Relaxed surfaces of Sc4SiS2 (Cmc21)

Miller indices refer to the conventional cell with roughly a = 3.7 Å, b = 12.0 Å, c = 12.2 Å. A slab's termination, or an adsorbate's site, needn't be the most stable one. Unless it was free, the lattice is the bulk crystal's, which may come from another functional.

A (130) slab (16 S, 32 Sc and 8 Si atoms), relaxed in r2SCAN:
56
Lattice="8.1537 0 0 0 12.2617 0 0 0 24.8882" pbc="T T F"
Si 2.026 9.042 7.464
Sc 4.655 9.259 7.755
S 5.397 6.855 7.893
Sc 7.875 7.691 8.045
S 5.544 11.578 8.021
Sc 8.057 10.723 8.153
Sc 2.897 6.468 8.376
S 0.669 0.844 8.489
S 0.555 5.346 8.454
Sc 3.167 0.233 8.604
Sc 6.375 1.47 9.04
Sc 6.243 4.709 8.961
Si 4.077 2.938 9.067
Sc 1.354 3.114 9.372
Sc 2.312 9.243 10.188
Si 7.747 9.094 10.298
Sc 5.371 7.645 10.516
Sc 5.484 10.75 10.621
S 2.921 6.867 10.83
S 3.05 11.534 10.92
Sc 0.418 6.404 10.959
Sc 0.698 0.251 11.135
S 6.346 0.724 11.417
S 6.224 5.428 11.362
Sc 3.78 4.615 11.493
Sc 3.9 1.523 11.589
Sc 7.034 3.104 11.92
Si 1.578 2.931 12.011
Si 5.172 9.062 12.878
Sc 7.87 9.235 12.969
Sc 2.85 7.654 13.299
Sc 2.97 10.746 13.395
S 0.404 6.855 13.471
S 0.527 11.559 13.526
Sc 6.052 6.382 13.754
Sc 6.332 0.274 13.929
S 3.7 5.403 13.968
S 3.829 0.736 14.058
Sc 1.266 4.619 14.267
Sc 1.38 1.515 14.372
Si 7.157 2.963 14.59
Sc 4.439 3.112 14.7
Sc 5.396 9.244 15.516
Sc 0.376 7.601 15.848
Si 2.673 9.069 15.821
Sc 0.507 10.84 15.927
Sc 3.583 6.364 16.284
S 6.081 6.975 16.399
S 6.196 11.477 16.434
Sc 3.853 0.337 16.512
Sc 6.847 4.592 16.735
Sc 7.029 1.56 16.843
S 1.206 5.447 16.867
S 1.353 0.724 16.995
Sc 2.096 3.128 17.133
Si 4.724 2.911 17.424

A (011) slab (12 S, 24 Sc and 6 Si atoms), relaxed in r2SCAN with the first 18 atoms held:
42
Lattice="3.7085 0 0 0 17.1027 0 0 0 28.6231" pbc="T T F"
S 0 0.307 11.648
Sc 1.854 5.65 11.724
S 1.854 3.284 12.589
Sc 0 15.077 12.625
Si 0 7.107 13.025
Sc 1.854 9.158 13.065
Sc 1.854 0.888 13.354
S 0 10.848 13.694
Sc 0 3.614 14.374
Sc 1.854 12.371 14.586
S 0 14.147 14.965
Sc 1.854 6.849 15.139
Si 0 0.871 15.406
Sc 1.854 15.853 15.605
S 1.854 4.463 15.922
Sc 0 9.806 15.998
Sc 1.854 2.13 16.899
S 0 7.44 16.863
Sc 0 1.672 7.651
S 0 16.371 8.108
Sc 0 4.985 8.925
Si 1.854 2.874 8.974
S 1.854 6.728 9.253
Sc 0 14.228 9.271
Sc 1.854 17.074 9.838
Sc 0 8.137 10.456
S 1.854 9.999 10.592
Sc 0 2.696 10.954
Si 1.854 13.798 11.113
Sc 0 11.676 11.331
Si 1.854 11.293 17.303
Sc 0 13.378 17.363
Sc 0 5.053 17.571
S 1.854 15.039 18.084
Sc 0 16.886 18.132
Sc 1.854 7.728 18.704
Sc 0 10.631 19.162
S 1.854 1.125 19.4
Si 1.854 4.945 19.542
Sc 0 2.848 19.711
S 0 8.516 20.396
Sc 0 6.116 20.905

A (131) slab (16 S, 32 Sc and 8 Si atoms), relaxed in r2SCAN with the first 20 atoms held:
56
Lattice="8.1537 0 0 2.5301 12.5579 0 0 0 25.1881" pbc="T T F"
Sc 3.201 11.052 11.027
S 8.846 11.469 11.319
Sc 6.39 12.171 11.724
Sc 5.42 5.832 11.993
Si 7.752 7.318 11.952
Sc 2.288 7.459 11.957
S 2.964 5.025 12.065
Sc 8.609 4.523 12.154
Sc 3.77 2.659 12.312
S 6.24 3.468 12.254
Si 1.529 0.943 12.388
Sc 6.993 1.072 12.443
Sc 5.51 8.843 12.745
S 3.04 9.552 13.139
Sc 8.825 10.466 13.674
S 6.316 10.883 13.966
Sc 3.86 11.585 14.372
Sc 2.89 5.247 14.641
Si 5.221 6.733 14.6
Sc 7.911 6.873 14.604
S 7.998 10.732 7.782
Sc 2.218 9.901 7.943
S 3.178 12.161 8.491
Sc 5.719 11.662 8.551
Sc 6.347 0.114 9.165
S 5.38 5.597 9.234
Si 2.045 7.579 9.15
Si 4.036 1.576 9.54
S 8.681 3.984 9.468
Sc 7.846 6.331 9.475
Sc 2.902 4.99 9.586
Sc 4.643 8.005 9.569
Sc 1.308 1.625 9.847
Sc 6.217 3.269 9.788
Sc 8.026 9.443 10.093
S 5.564 10.124 10.52
S 8.567 4.431 14.67
S 3.702 2.892 14.843
Sc 6.065 3.905 14.845
Si 7.147 0.359 14.985
Sc 1.256 2.074 14.965
Sc 4.424 0.502 15.094
Sc 2.962 8.235 15.501
S 8.668 8.961 15.875
Sc 6.36 9.965 16.279
S 3.848 10.235 16.795
Sc 9.532 11.078 16.88
Sc 8.524 4.61 17.134
Sc 5.176 6.214 17.125
Sc 3.568 3.296 17.294
Si 2.63 5.928 17.3
Sc 6.806 1.512 17.409
Sc 4.568 12.548 17.452
S 6.063 3.922 17.599
S 1.165 2.31 17.685
Si 7.207 12.284 17.713

A (023) slab (16 S, 32 Sc and 8 Si atoms), relaxed in r2SCAN with the first 23 atoms held:
56
Lattice="3.7085 0 0 1.8543 21.6839 0 0 0 27.9213" pbc="T T F"
Sc 1.854 21.099 11.816
S 1.854 1.195 12.099
S 3.709 12.141 12.171
Si 3.709 19.08 12.181
Si 1.854 8.518 12.373
S 1.854 15.246 12.506
Sc 3.709 2.864 12.673
S 1.854 4.68 12.695
Sc 3.709 6.479 12.986
Sc 3.709 10.048 13.589
Sc 1.854 13.048 13.729
Sc 3.709 15.921 14.192
Sc 1.854 19.243 14.304
Sc 1.854 0.628 14.563
Sc 1.854 4.332 15.187
S 3.709 6.112 15.47
S 1.854 17.058 15.542
Si 3.709 2.313 15.552
Si 3.709 13.435 15.744
S 3.709 20.163 15.877
Sc 1.854 7.781 16.044
S 3.709 9.597 16.066
Sc 1.854 11.395 16.357
Sc 1.854 9.692 7.596
Sc 3.709 12.535 7.819
Sc 3.709 5.689 7.937
Sc 3.709 16.146 8.533
S 1.854 17.937 8.507
S 1.854 7.298 8.573
Si 1.854 14.07 8.985
S 3.709 10.398 9.111
S 1.854 21.426 9.219
Sc 3.709 19.567 9.438
Sc 1.854 1.595 9.609
Si 3.709 3.526 9.562
Sc 1.854 5.276 10.335
Sc 3.709 8.203 10.277
Sc 1.854 11.42 10.523
Sc 3.709 14.348 10.988
Sc 1.854 17.362 11.113
Sc 1.854 15.018 17.025
Sc 3.709 17.962 17.072
Sc 1.854 20.767 17.581
Sc 1.854 2.494 17.732
Sc 3.709 5.505 18.031
Sc 3.709 9.243 18.59
Si 1.854 7.299 18.663
Sc 3.709 12.899 18.659
S 1.854 0.263 18.872
S 1.854 11.07 18.951
Si 1.854 18.268 19.062
S 3.709 3.283 19.355
S 1.854 14.478 19.647
Sc 3.709 16.239 19.613
Sc 3.709 19.82 20.218
Sc 3.709 0.996 20.373
